Relaxed structures: P-4m2 InGaP2(100) [zincblende (110)] on P4/nmm Bi2OS2(001)

2 cells of InGaP2(100) on 3 of Bi2OS2(001), with [010] along [100]; the film is strained by +3.8% and −0.9% in the plane and −1.2% along its normal. The learned potential PET-MAD placed the film on the substrate, for up to three pairs of terminations. DFT then relaxed up to 6 Å on each side of the interface, with the rest of the substrate held and the rest of the film rigid, and the same atoms of each slab alone.

The interface (24 Bi, 12 Ga, 12 In, 12 O, 24 P and 24 S atoms), relaxed in r2SCAN+rVV10:
108
Lattice="3.9508 0 0 0 11.8525 0 0 0 64" pbc="T T F"
S 0.004 1.98 7.355
S 0.004 5.93 7.355
S 0.004 9.881 7.355
Bi 1.967 0.002 7.698
Bi 1.967 3.952 7.698
Bi 1.967 7.903 7.698
S 1.976 0.002 10.184
S 1.976 3.952 10.184
S 1.976 7.903 10.184
Bi 0 1.975 11.518
Bi 0 5.926 11.518
Bi 0 9.877 11.518
O 0 0 12.773
O 1.975 1.975 12.773
O 0 3.951 12.773
O 1.975 5.926 12.773
O 0 7.902 12.773
O 1.975 9.877 12.773
Bi 1.975 0 14.028
Bi 1.975 3.951 14.028
Bi 1.975 7.902 14.028
S 0 1.975 15.38
S 0 5.926 15.38
S 0 9.877 15.38
Bi 0 1.975 17.883
Bi 0 5.926 17.883
Bi 0 9.877 17.883
S 1.975 0 18.245
S 1.975 3.951 18.245
S 1.975 7.902 18.245
S 0 1.975 21.222
S 0 5.926 21.222
S 0 9.877 21.222
Bi 1.975 0 21.584
Bi 1.975 3.951 21.584
Bi 1.975 7.902 21.584
S 1.975 0 24.087
S 1.975 3.951 24.087
S 1.975 7.902 24.087
Bi 0 1.975 25.439
Bi 0 5.926 25.439
Bi 0 9.877 25.439
O 0 0 26.694
O 1.975 1.975 26.694
O 0 3.951 26.694
O 1.975 5.926 26.694
O 0 7.902 26.694
O 1.975 9.877 26.694
Bi 1.975 0 27.948
Bi 1.975 3.951 27.948
Bi 1.975 7.902 27.948
S 0.001 9.785 29.23
S 0.002 2.068 29.305
S 0.001 5.949 29.41
S 1.979 11.834 31.386
Bi 0.003 9.963 31.732
Bi 0.003 1.88 31.779
Bi 0.003 5.992 31.985
S 1.98 3.85 32.24
S 1.98 8.006 32.557
P 0.004 11.04 34.663
P 0.005 5.344 34.913
In 1.98 3.851 34.969
In 1.98 9.51 34.975
Ga 0.004 0.51 36.642
P 1.979 1.89 36.592
P 1.979 7.847 36.843
Ga 0.004 6.523 36.903
In 1.978 3.474 38.664
P 0.003 11.114 38.706
P 0.002 5.088 38.778
In 1.978 9.518 38.752
Ga 0.001 0.579 40.69
P 1.978 1.93 40.691
Ga 0.001 6.506 40.69
P 1.978 7.857 40.691
In 1.976 3.543 42.659
P 0.003 5.149 42.659
In 1.976 9.469 42.659
P 0.003 11.075 42.659
Ga 0.001 0.579 44.627
P 1.978 1.93 44.627
Ga 0.001 6.506 44.627
P 1.978 7.857 44.627
In 1.976 3.543 46.595
P 0.003 5.149 46.596
In 1.976 9.469 46.595
P 0.003 11.075 46.596
Ga 0.001 0.579 48.563
P 1.978 1.93 48.564
Ga 0.001 6.506 48.563
P 1.978 7.857 48.564
In 1.976 3.543 50.532
P 0.003 5.149 50.532
In 1.976 9.469 50.532
P 0.003 11.075 50.532
Ga 0.006 0.602 52.465
P 1.983 1.965 52.531
Ga 0.006 6.528 52.465
P 1.983 7.891 52.531
P 0.011 5.13 54.418
P 0.011 11.056 54.418
In 1.988 3.539 54.584
In 1.988 9.465 54.584
Ga 0.007 0.951 55.971
Ga 0.007 6.877 55.971
P 1.984 2.019 56.661
P 1.984 7.945 56.661

The strained slab of P-4m2 InGaP2(100) [zincblende (110)] alone (12 Ga, 12 In and 24 P atoms), relaxed in r2SCAN+rVV10:
48
Lattice="3.9508 0 0 0 11.8525 0 0 0 35.84" pbc="T T F"
P 3.949 5.319 6.914
P 3.949 11.245 6.914
In 1.974 3.937 7.484
In 1.974 9.864 7.484
Ga 3.95 0.572 8.969
P 1.974 1.934 8.992
Ga 3.95 6.498 8.969
P 1.974 7.86 8.992
In 1.973 3.547 11.004
P 3.948 5.164 10.986
In 1.973 9.473 11.004
P 3.948 11.09 10.986
Ga 3.945 0.576 12.958
P 1.972 1.927 12.959
Ga 3.945 6.502 12.958
P 1.972 7.853 12.959
In 1.97 3.54 14.926
P 3.947 5.145 14.927
In 1.97 9.466 14.926
P 3.947 11.072 14.927
Ga 3.945 0.576 16.894
P 1.972 1.927 16.895
Ga 3.945 6.502 16.894
P 1.972 7.853 16.895
In 1.97 3.54 18.863
P 3.947 5.145 18.863
In 1.97 9.466 18.863
P 3.947 11.072 18.863
Ga 3.945 0.576 20.831
P 1.972 1.927 20.832
Ga 3.945 6.502 20.831
P 1.972 7.853 20.832
In 1.97 3.54 22.799
P 3.947 5.145 22.8
In 1.97 9.466 22.799
P 3.947 11.072 22.8
Ga 0 0.598 24.733
Ga 0 6.524 24.733
P 1.976 1.961 24.798
P 1.976 7.887 24.798
P 0.005 5.126 26.685
P 0.005 11.052 26.685
In 1.982 3.535 26.851
In 1.982 9.462 26.851
Ga 0.001 0.947 28.239
Ga 0.001 6.874 28.239
P 1.978 2.016 28.928
P 1.978 7.942 28.928

The interface (24 Bi, 12 Ga, 12 In, 12 O, 24 P and 24 S atoms), relaxed in r2SCAN+rVV10:
108
Lattice="3.9508 0 0 0 11.8525 0 0 0 64" pbc="T T F"
S 0.004 1.98 7.44
S 0.004 5.93 7.44
S 0.004 9.881 7.44
Bi 1.967 0.002 7.784
Bi 1.967 3.952 7.784
Bi 1.967 7.903 7.784
S 1.976 0.002 10.269
S 1.976 3.952 10.269
S 1.976 7.903 10.269
Bi 0 1.975 11.604
Bi 0 5.926 11.604
Bi 0 9.877 11.604
O 0 0 12.858
O 1.975 1.975 12.858
O 0 3.951 12.858
O 1.975 5.926 12.858
O 0 7.902 12.858
O 1.975 9.877 12.858
Bi 1.975 0 14.114
Bi 1.975 3.951 14.114
Bi 1.975 7.902 14.114
S 0 1.975 15.465
S 0 5.926 15.465
S 0 9.877 15.465
Bi 0 1.975 17.968
Bi 0 5.926 17.968
Bi 0 9.877 17.968
S 1.975 0 18.33
S 1.975 3.951 18.33
S 1.975 7.902 18.33
S 0 1.975 21.307
S 0 5.926 21.307
S 0 9.877 21.307
Bi 1.975 0 21.669
Bi 1.975 3.951 21.669
Bi 1.975 7.902 21.669
S 1.975 0 24.172
S 1.975 3.951 24.172
S 1.975 7.902 24.172
Bi 0 1.975 25.524
Bi 0 5.926 25.524
Bi 0 9.877 25.524
O 0 0 26.779
O 1.975 1.975 26.779
O 0 3.951 26.779
O 1.975 5.926 26.779
O 0 7.902 26.779
O 1.975 9.877 26.779
Bi 1.975 0 28.034
Bi 1.975 3.951 28.034
Bi 1.975 7.902 28.034
S 0.001 5.842 29.281
S 0.002 9.986 29.434
S 0 1.984 29.524
S 1.978 7.851 31.481
Bi 0.003 5.997 31.808
Bi 0.003 9.771 31.9
Bi 0.003 2.087 32.121
S 1.978 11.709 32.474
S 1.979 4.078 32.877
P 0.002 6.894 34.639
P 0.004 1.25 34.897
Ga 1.979 0.016 34.986
Ga 1.978 5.624 35.005
In 0.002 8.542 36.605
P 1.977 10.158 36.659
In 0.002 2.722 36.895
P 1.977 4.265 36.911
P 0 7.038 38.698
Ga 1.977 11.504 38.7
P 0.001 1.006 38.759
Ga 1.975 5.693 38.785
In 3.95 2.662 40.704
P 1.976 4.268 40.705
In 3.95 8.588 40.704
P 1.976 10.194 40.705
P 0 1.049 42.673
Ga 1.974 5.625 42.672
P 0 6.976 42.673
Ga 1.974 11.551 42.672
In 3.95 2.662 44.641
P 1.976 4.268 44.641
In 3.95 8.588 44.641
P 1.976 10.194 44.641
P 0 1.049 46.609
Ga 1.974 5.625 46.609
P 0 6.976 46.609
Ga 1.974 11.551 46.609
In 3.95 2.662 48.577
P 1.976 4.268 48.578
In 3.95 8.588 48.577
P 1.976 10.194 48.578
P 0 1.049 50.546
Ga 1.974 5.625 50.545
P 0 6.976 50.546
Ga 1.974 11.551 50.545
In 0.004 2.675 52.486
P 1.98 4.291 52.519
In 0.004 8.601 52.486
P 1.98 10.217 52.519
P 0.009 1.066 54.501
Ga 1.985 5.638 54.524
P 0.009 6.992 54.501
Ga 1.985 11.564 54.524
In 0.005 3.069 56.009
In 0.005 8.995 56.009
P 1.983 4.444 56.588
P 1.983 10.37 56.588

The strained slab of P-4m2 InGaP2(100) [zincblende (110)] alone (12 Ga, 12 In and 24 P atoms), relaxed in r2SCAN+rVV10:
48
Lattice="3.9508 0 0 0 11.8525 0 0 0 35.84" pbc="T T F"
P 3.946 1.134 6.903
P 3.946 7.059 6.903
Ga 1.971 0.078 7.611
Ga 1.971 6.004 7.611
In 3.947 2.646 8.981
In 3.947 8.573 8.981
P 1.972 4.239 9.152
P 1.971 10.165 9.152
P 3.946 1.077 11.039
P 3.946 7.004 11.039
Ga 1.97 5.64 11.107
Ga 1.97 11.566 11.107
In 3.943 2.66 13.042
P 1.969 4.266 13.043
In 3.943 8.586 13.042
P 1.969 10.192 13.043
P 3.944 1.047 15.011
Ga 1.967 5.622 15.01
P 3.944 6.973 15.011
Ga 1.967 11.549 15.01
In 3.943 2.66 16.979
P 1.969 4.266 16.979
In 3.943 8.586 16.979
P 1.969 10.192 16.979
P 3.944 1.047 18.948
Ga 1.967 5.622 18.947
P 3.944 6.973 18.948
Ga 1.967 11.549 18.947
In 3.943 2.66 20.916
P 1.969 4.266 20.916
In 3.943 8.586 20.916
P 1.969 10.192 20.916
P 3.944 1.047 22.884
Ga 1.967 5.622 22.884
P 3.944 6.973 22.884
Ga 1.967 11.549 22.884
In 3.947 2.672 24.824
In 3.947 8.598 24.824
P 1.972 4.288 24.857
P 1.972 10.215 24.857
P 0.002 1.064 26.839
P 0.002 6.99 26.839
Ga 1.978 5.636 26.863
Ga 1.978 11.562 26.863
In 3.949 3.066 28.347
In 3.949 8.992 28.347
P 1.975 4.442 28.926
P 1.975 10.368 28.926
